Relaxed surfaces of LaNb2O6 (P-1)

Miller indices refer to the conventional cell with roughly a = 5.2 Å, b = 7.1 Å, c = 7.8 Å, alpha = 94.2°, beta = 105.3°, gamma = 109.7°. A slab's termination, or an adsorbate's site, needn't be the most stable one. Unless it was free, the lattice is the bulk crystal's, which may come from another functional.

A (10-1) slab (6 La, 12 Nb and 36 O atoms), relaxed in r2SCAN with the first 18 atoms held:
54
Lattice="6.9919 0 0 -2.2294 7.7275 0 0 0 28.8027" pbc="T T F"
O 4.69 4.779 12.599
O 5.85 1.166 12.839
Nb 2.764 4.254 13.072
O 2.304 6.156 13.34
Nb 3.912 0.388 13.447
O 0.937 3.827 13.395
O 3.229 2.401 13.723
O -0.073 7.583 13.683
La 0.647 1.646 14.446
La -0.835 5.31 14.357
O 3.575 4.555 15.08
O 4.647 7.1 15.119
O 5.866 3.13 15.408
Nb 2.892 6.568 15.355
O 4.5 0.8 15.463
Nb 4.039 2.702 15.73
O 0.953 5.791 15.964
O 2.114 2.178 16.204
O -0.764 3.037 7.796
O -1.856 7.078 7.98
O 2.83 2.098 8.407
O 1.724 6.017 8.53
O 3.954 4.536 8.645
Nb 4.686 2.7 8.663
Nb 3.638 6.531 8.787
O 5.052 0.718 9.042
La 1.218 3.734 9.162
La 0.224 7.66 9.43
O -0.488 5.3 10.215
O 0.593 1.504 10.412
O 5.21 2.834 10.562
Nb 4.771 4.843 10.629
O 4.147 6.78 10.779
Nb 5.873 0.953 10.973
O 2.707 4.144 11.166
O 3.9 0.396 11.401
O 2.904 6.56 17.402
O 4.097 2.812 17.637
Nb 0.931 6.003 17.829
O 2.657 0.176 18.024
Nb 2.032 2.113 18.173
O 1.594 4.122 18.241
O -0.781 5.453 18.391
O 0.3 1.657 18.588
La 4.35 7.024 19.372
La 5.585 3.222 19.641
O 1.751 6.238 19.761
Nb 3.166 0.426 20.016
Nb 2.118 4.256 20.139
O 2.849 2.42 20.158
O 5.08 0.939 20.272
O 3.974 4.858 20.396
O -0.562 7.606 20.823
O 0.576 3.919 21.007

A (110) slab (8 La, 16 Nb and 48 O atoms), relaxed in r2SCAN:
72
Lattice="7.674 0 0 -1.1216 10.0903 0 0 0 29.2732" pbc="T T F"
O 4.242 5.304 7.754
O 2.629 7.856 7.908
O 4.645 2.136 8.517
O 1.429 5.304 8.635
Nb 2.971 6.351 8.833
Nb 4.905 3.914 8.874
La 3.411 9.829 9.014
O -0.629 7.136 9.202
O 6.688 4.064 9.443
O 5.606 9.864 9.594
O 4.229 7.437 10.029
O 3.835 4.45 10.223
Nb 0.284 5.543 10.272
La 0.081 1.885 10.541
Nb 6.183 8.154 10.473
O 1.926 6.633 10.713
O 2.609 9.436 11.017
O 2.19 1.727 11.245
O 0.777 4.113 11.365
O -0.147 9.157 11.392
O 6.792 6.374 11.541
Nb 3.225 7.677 11.948
O 5.044 8.37 12.289
O 6.645 1.267 12.409
Nb 2.388 0.154 12.454
La 2.952 3.759 12.458
O 3.588 6.123 12.942
O 5.285 3.687 13.07
O 2.134 8.477 13.274
Nb 6.54 9.604 13.268
O 3.805 1.43 13.493
La 5.978 5.974 13.783
Nb 5.714 2.032 13.942
O 1.428 0.605 14.268
O -0.699 8.057 14.329
O 2.15 3.318 14.585
O 6.337 0.248 14.688
O 0.39 5.599 14.944
O 7.058 2.96 15.005
Nb 2.773 1.533 15.331
La 1.387 7.682 15.49
O 4.681 2.135 15.78
Nb 0.825 4.052 16.006
O 5.231 5.179 15.999
O 2.08 9.969 16.203
O 3.777 7.532 16.331
Nb 6.098 3.411 16.819
La 4.413 9.897 16.815
O 1.842 2.298 16.865
O 2.321 5.286 16.985
Nb 4.14 5.978 17.325
O 0.572 7.281 17.732
O -0.162 4.498 17.881
O 6.588 9.543 17.909
O 6.297 1.838 18.028
O 4.756 4.219 18.256
O 5.439 7.022 18.56
La 0.731 1.68 18.732
Nb 1.182 5.502 18.8
Nb -0.594 8.112 19.001
O 3.53 9.206 19.05
O 3.135 6.218 19.244
O 1.759 3.791 19.679
O 0.676 9.592 19.83
O 0.32 6.519 20.071
La 3.954 3.826 20.259
Nb 4.394 7.304 20.44
Nb 2.46 9.742 20.399
O 5.935 8.351 20.638
O 3.842 1.429 20.757
O 4.736 5.799 21.365
O 3.123 8.351 21.52

A (110) slab (12 La, 24 Nb and 72 O atoms), relaxed in r2SCAN:
108
Lattice="7.674 0 0 -1.1216 10.0903 0 0 0 35.9425" pbc="T T F"
O 4.246 5.325 7.743
O 2.64 7.877 7.907
O 4.644 2.148 8.515
O 1.429 5.327 8.616
Nb 2.974 6.368 8.826
Nb 4.911 3.927 8.855
La 3.394 9.845 9.037
O -0.616 7.182 9.201
O 6.691 4.076 9.436
O 5.587 9.871 9.62
O 4.227 7.45 10.036
O 3.84 4.463 10.203
Nb 0.295 5.543 10.262
Nb 6.172 8.154 10.476
La 0.043 1.878 10.613
O 1.917 6.652 10.693
O 2.588 9.43 11.04
O 2.173 1.697 11.259
O 0.805 4.122 11.346
O -0.184 9.15 11.44
O 6.777 6.36 11.516
Nb 3.198 7.683 11.961
O 5.028 8.332 12.33
O 6.588 1.224 12.447
La 2.993 3.71 12.422
Nb 2.371 0.142 12.498
O 3.561 6.087 12.889
O 5.298 3.668 13.078
O 2.106 8.45 13.297
Nb 6.518 9.624 13.314
O 3.793 1.405 13.522
La 5.894 6.044 13.737
Nb 5.678 2.035 14.006
O 1.44 0.588 14.322
O -0.749 8.076 14.396
O 2.206 3.344 14.566
O 6.355 0.304 14.768
O 0.371 5.603 14.901
O 7.117 2.99 14.953
Nb 2.75 1.509 15.421
La 1.359 7.731 15.582
O 4.626 2.203 15.807
Nb 0.874 4.09 15.851
O 5.217 5.111 15.853
O 3.754 7.502 16.184
O 2.15 9.975 16.256
O 1.72 2.296 16.803
Nb 6.073 3.379 16.826
O 2.314 5.294 16.858
La 4.515 9.778 16.902
Nb 4.18 5.952 17.209
O 6.48 1.864 17.796
O -0.05 4.416 17.754
O 0.64 7.242 17.787
O -1.028 9.617 18.146
O 4.812 4.238 18.156
O 5.501 7.064 18.189
Nb 1.272 5.529 18.733
La 0.937 1.702 19.04
O 3.137 6.186 19.085
Nb -0.621 8.102 19.117
O 3.732 9.184 19.139
O 3.302 1.506 19.687
O 1.698 3.978 19.758
O 0.235 6.37 20.089
Nb 4.578 7.39 20.092
O 0.825 9.277 20.135
La 4.093 3.749 20.361
Nb 2.702 9.971 20.522
O 5.081 5.878 21.042
O 6.008 8.49 20.99
O 0.218 1.086 21.175
O 3.246 8.137 21.376
O 6.201 3.404 21.546
O 5.134 0.802 21.621
Nb -0.227 9.445 21.936
La -0.442 5.436 22.206
O 1.658 10.075 22.42
Nb 6.607 1.856 22.628
O 3.345 3.031 22.646
O 0.154 7.812 22.864
O 1.891 5.393 23.054
Nb 4.202 1.248 23.445
O -0.015 0.166 23.496
La 2.458 7.771 23.521
O 0.424 3.148 23.613
Nb 2.253 3.798 23.982
O 6.348 5.121 24.427
O 5.635 2.33 24.503
O 4.647 7.358 24.596
O 3.279 9.783 24.684
O 2.864 2.05 24.903
O 3.535 4.828 25.249
La 5.409 9.602 25.33
Nb 6.953 3.327 25.467
Nb 5.157 5.937 25.68
O 1.612 7.017 25.739
O 1.224 4.03 25.907
O -0.136 1.61 26.323
O 6.435 7.404 26.507
O 6.068 4.299 26.742
La 2.058 1.636 26.906
Nb 2.478 5.113 27.117
Nb 0.54 7.553 27.087
O 4.023 6.153 27.326
O 0.808 9.333 27.427
O 2.812 3.603 28.036
O 1.206 6.156 28.2

A (11-1) slab (10 La, 20 Nb and 60 O atoms), relaxed in r2SCAN:
90
Lattice="8.0427 0 0 -3.9361 9.2849 0 0 0 32.0111" pbc="T T F"
O 5.068 5.793 7.94
O 1.342 5.824 8.085
O -0.693 3.926 8.228
O 3.218 3.556 8.374
Nb 5.539 3.971 8.581
O -2.657 8.662 8.736
O 5.378 2.08 8.753
Nb 1.426 4.072 8.768
La 3.204 1.067 9.125
O 1.179 8.732 9.057
O 1.085 2.156 9.199
La 7.275 0.634 9.311
Nb -2.747 6.939 9.438
O -0.813 6.847 9.654
Nb 1.222 6.999 9.731
O 3.357 7.216 9.946
O 5.444 4.657 10.252
O 1.452 4.843 10.436
O 3.148 0.151 11.254
O 7.436 0.198 11.507
O -2.714 7.106 11.556
Nb -0.589 7.321 11.752
O 1.48 7.466 11.792
Nb 3.398 7.479 12.13
O 3.454 2.8 12.251
O -0.726 2.914 12.559
La 5.383 4.482 12.64
O -0.539 5.651 12.591
La 1.41 4.102 12.754
O 3.324 5.729 12.859
Nb 3.391 1.035 12.981
O 5.329 1.032 13.166
Nb 7.356 1.198 13.292
O 1.42 1.397 13.46
O -0.63 8.335 13.515
O 3.599 8.376 13.787
O 5.288 3.54 14.78
O 1.524 3.615 15.002
O 3.4 1.262 15.08
Nb 5.504 1.461 15.274
O -0.497 1.589 15.392
Nb 1.449 1.626 15.564
O -2.485 6.228 15.659
La -0.526 7.819 15.833
O 1.448 6.346 15.955
O 1.582 9.045 16.056
La 3.557 7.572 16.178
Nb 5.517 4.481 16.447
O -2.527 9.163 16.352
O -0.579 4.517 16.619
Nb 1.462 4.645 16.737
O 3.566 4.845 16.931
O 5.442 2.492 17.009
O 1.679 2.566 17.231
O -0.569 7.016 18.224
O 3.66 7.056 18.496
O 5.546 4.71 18.552
Nb -0.39 4.909 18.719
O 1.637 5.074 18.846
Nb 3.575 5.071 19.03
O 3.642 0.377 19.152
La 5.556 2.005 19.257
O 7.505 0.455 19.42
La 1.583 1.625 19.372
O -0.35 3.193 19.452
O 3.512 3.307 19.761
Nb -0.368 7.912 19.881
O 1.55 7.926 20.219
Nb 3.619 8.07 20.259
O -0.469 5.908 20.504
O -2.298 8.286 20.455
O 3.818 5.955 20.757
O 5.514 1.263 21.575
O 1.522 1.449 21.759
O -0.327 8.176 22.065
Nb 1.808 8.392 22.28
O 3.843 8.545 22.357
Nb -2.266 8.452 22.573
La -0.309 5.472 22.701
O 5.881 3.95 22.812
La 3.762 5.039 22.886
O 1.851 6.66 22.954
Nb 5.54 2.035 23.244
O 1.588 4.026 23.258
O -2.356 6.73 23.275
Nb 1.427 2.136 23.43
O 3.749 2.55 23.638
O -0.384 2.18 23.783
O 5.624 0.282 23.926
O 1.898 0.314 24.071

A (110) slab (8 La, 16 Nb and 48 O atoms), relaxed in r2SCAN:
72
Lattice="7.674 0 0 -1.1216 10.0903 0 0 0 29.923" pbc="T T F"
O -0.573 7.192 7.963
O 5.537 9.761 8.15
O 0.066 4.029 8.685
O 4.248 7.281 8.943
La -0.033 1.623 9.124
Nb 0.177 5.828 9.07
Nb 5.847 8.24 9.074
O 2.332 9.237 9.747
O 1.868 6.163 9.776
O 1.956 1.817 10.158
O -0.449 9.33 10.168
O 6.698 6.246 10.394
Nb 3.114 7.704 10.573
O 4.956 8.445 11.017
Nb 2.385 0.121 11.13
O 6.663 1.343 11.13
La 2.941 3.954 11.094
O 5.143 3.75 11.748
O 3.508 6.194 11.799
O 3.814 1.377 12.114
O 2.068 8.55 12.077
Nb 6.44 9.627 12.083
Nb 5.67 2.105 12.637
La 5.729 6.134 12.59
O 1.322 0.63 12.982
O 2.163 3.395 13.059
O -0.791 8.142 13.129
O 6.247 0.325 13.42
O 0.378 5.656 13.512
O 7.096 3.049 13.561
Nb 2.755 1.514 13.901
La 1.454 7.684 14.244
O 4.625 2.227 14.447
Nb 0.878 4.138 14.478
O 5.214 5.11 14.621
O 2.036 10.05 14.928
O 3.812 7.563 14.995
O 1.756 2.412 15.302
Nb 6.092 3.384 15.445
O 2.344 5.296 15.476
La 4.393 9.929 15.679
Nb 4.215 6.009 16.022
O 6.591 1.866 16.411
O -0.127 4.474 16.362
O 0.722 7.197 16.503
O -1.035 9.471 16.794
O 4.806 4.128 16.864
O 5.647 6.892 16.941
La 1.24 1.389 17.333
Nb 1.299 5.418 17.286
O 3.155 6.146 17.809
Nb -0.593 7.986 17.84
O 3.78 9.063 17.846
O 3.461 1.329 18.124
O 1.826 3.772 18.175
La 4.029 3.569 18.829
O 0.306 6.18 18.793
Nb 4.584 7.402 18.793
O 0.892 9.168 18.906
Nb 2.734 9.909 19.35
O 0.271 1.276 19.529
O 5.014 5.706 19.765
O 6.297 8.283 19.755
O 5.101 1.36 20.147
O 3.515 8.376 20.176
La 7.002 5.899 20.799
Nb 0 9.373 20.849
Nb 6.793 1.694 20.853
O 2.721 0.242 20.98
O 6.903 3.494 21.238
O 0.311 7.852 21.773
O 7.542 0.331 21.96

A (2-30) slab (12 La, 24 Nb and 72 O atoms), relaxed in r2SCAN with the first 44 atoms held:
108
Lattice="7.674 0 0 -2.33 16.6779 0 0 0 29.3418" pbc="T T F"
O 2.321 5.578 12.073
O -1.783 13.254 12.144
O -0.574 4.593 12.274
O 1.013 13.698 12.428
O 4.727 6.458 12.879
O -1.36 15.563 13.033
O -0.151 6.902 13.163
O 3.418 14.578 13.234
Nb 3.759 4.604 13.329
O 2.951 8.413 13.45
La 0.612 9.091 13.549
Nb 2.357 12.68 13.457
O 1.517 16.57 13.452
La 1.697 1.106 13.776
O 7.032 1.784 13.874
O 6.136 10.305 13.873
Nb 5.296 14.195 13.867
Nb 6.224 5.593 13.995
O 4.235 12.297 14.091
O 2.46 3.295 14.162
O 1.339 11.312 14.291
O 5.257 3.739 14.446
O -1.034 13.177 14.896
O 2.883 5.603 15.05
O 1.762 13.62 15.18
O -0.012 4.619 15.251
Nb 5.673 11.322 15.346
Nb 6.6 2.721 15.475
O 5.761 6.61 15.469
O 4.865 15.131 15.468
La 2.525 15.809 15.566
La 3.61 7.825 15.793
O 2.705 0.346 15.89
Nb 1.865 4.236 15.885
O 1.271 8.503 15.891
Nb 0.463 12.312 16.013
O 0.804 2.338 16.108
O 4.373 10.014 16.179
O 5.582 1.353 16.309
O -0.504 10.457 16.463
O 3.209 3.218 16.914
O 4.797 12.322 17.068
O 6.005 3.661 17.198
O 1.901 11.337 17.269
O 4.859 7.891 7.791
O 3.448 16.107 7.958
O 2.401 2.109 8.999
O 1.402 10.167 9.046
Nb 5.167 7.876 9.477
O 7.21 1.336 9.594
O 6.181 9.673 9.642
Nb 3.956 16.087 9.598
O -0.116 13.462 9.843
La 2.95 4.239 9.909
O 0.831 4.956 9.92
O -1.828 15.692 9.939
Nb 1.385 1.008 10.018
La 1.786 12.402 9.966
O 4.037 6.416 10.091
O -0.737 7.217 10.136
Nb 0.31 9.212 10.106
O 2.927 14.559 10.329
O 4.118 8.863 10.948
O 0.37 16.456 10.86
O 5.334 0.365 11.06
O 1.427 7.895 11.178
Nb -0.518 14.618 11.25
Nb 0.384 5.996 11.385
O 0.181 10.409 11.529
O 1.192 2.026 11.556
La 6.34 2.39 11.689
O 4.25 3.604 11.702
La 5.286 11.038 11.807
O 2.977 11.772 11.812
Nb 3.337 7.379 11.931
Nb 1.907 15.557 11.933
Nb 2.315 1.358 17.409
Nb 0.885 9.537 17.411
O 1.245 5.143 17.53
La 6.61 5.877 17.535
O -0.028 13.311 17.64
La 5.556 14.525 17.653
O 4.042 6.506 17.812
O 3.031 14.889 17.786
Nb 3.838 10.919 17.957
Nb 4.74 2.298 18.091
O 2.796 9.021 18.164
O -1.112 16.551 18.282
O 0.104 8.052 18.394
O 3.852 0.459 18.481
O 1.295 2.356 19.013
Nb 3.913 7.703 19.236
O 4.959 9.698 19.206
O 0.185 10.499 19.251
Nb 2.838 15.908 19.324
O 6.05 1.223 19.402
La 2.436 4.514 19.375
O 3.392 11.959 19.421
La 1.273 12.676 19.432
O 4.339 3.453 19.499
Nb 0.266 0.828 19.744
O 5.715 7.243 19.7
O 4.686 15.579 19.748
Nb -0.945 9.039 19.865
O 2.82 6.749 20.296
O 1.821 14.806 20.343
O 0.774 0.808 21.384
O -0.637 9.025 21.55

A (-121) slab (8 La, 16 Nb and 48 O atoms), relaxed in r2SCAN with the first 32 atoms held:
72
Lattice="8.0427 0 0 -2.3988 10.4533 0 0 0 28.2967" pbc="T T F"
O 4.751 9.452 11.733
O 0.502 9.717 11.739
La 7.046 1.237 12.444
Nb 0.692 7.963 12.438
O 0.757 5.778 12.462
O 2.647 7.684 12.469
Nb 4.702 7.607 12.561
Nb 2.88 5.566 12.664
La 2.935 1.483 12.782
Nb -1.153 5.211 12.788
O 4.935 5.489 12.757
O -1.217 7.396 12.763
O 7.08 3.456 13.486
O 2.831 3.721 13.493
O 0.92 0.881 14.015
O 5.073 1.173 13.963
O 4.677 8.134 14.334
O 0.788 8.426 14.282
O -1.123 5.586 14.804
O 2.67 5.851 14.81
O 2.925 1.911 15.534
O 4.816 3.818 15.54
Nb 2.861 4.096 15.509
La -1.227 7.823 15.515
Nb 6.871 3.741 15.632
Nb 5.048 1.7 15.735
O 7.103 1.623 15.828
O 0.951 3.529 15.834
Nb 1.016 1.344 15.859
La 2.704 8.07 15.853
O -1.193 10.043 16.558
O 2.6 10.308 16.564
O 0.737 9.145 7.619
O 5.01 2.534 8.46
O -1.256 5.553 8.523
O 0.887 2.963 8.66
O -1.52 9.748 9.222
Nb 0.726 9.366 9.313
O 2.999 9.415 9.267
La 5.082 4.763 9.441
Nb 4.953 1.084 9.537
O 2.892 1.057 9.594
Nb 0.99 1.441 9.572
La 0.58 5.313 9.657
O 7.076 0.916 9.895
Nb 4.793 9.157 9.869
O 4.912 7.361 10.33
O 0.724 7.6 10.34
O 2.915 5.141 10.854
O 6.821 4.534 11.014
O 4.91 1.693 11.311
O 1.019 2 11.345
O 0.689 7.307 16.952
O 4.84 7.614 16.986
O 2.929 4.773 17.283
O 6.835 4.166 17.443
O 0.984 1.707 17.957
O 4.838 1.945 17.967
Nb 4.958 0.15 18.427
O 2.674 8.391 18.402
La 1.128 3.994 18.64
Nb 0.718 7.866 18.725
O -1.184 8.25 18.703
Nb 4.798 8.223 18.76
La 4.668 4.544 18.856
O 4.352 10.345 19.03
Nb -1.417 10.395 18.983
O 0.829 10.012 19.075
O 0.82 6.344 19.637
O 2.964 3.754 19.774
O 4.74 6.773 19.836
O 0.971 0.162 20.678
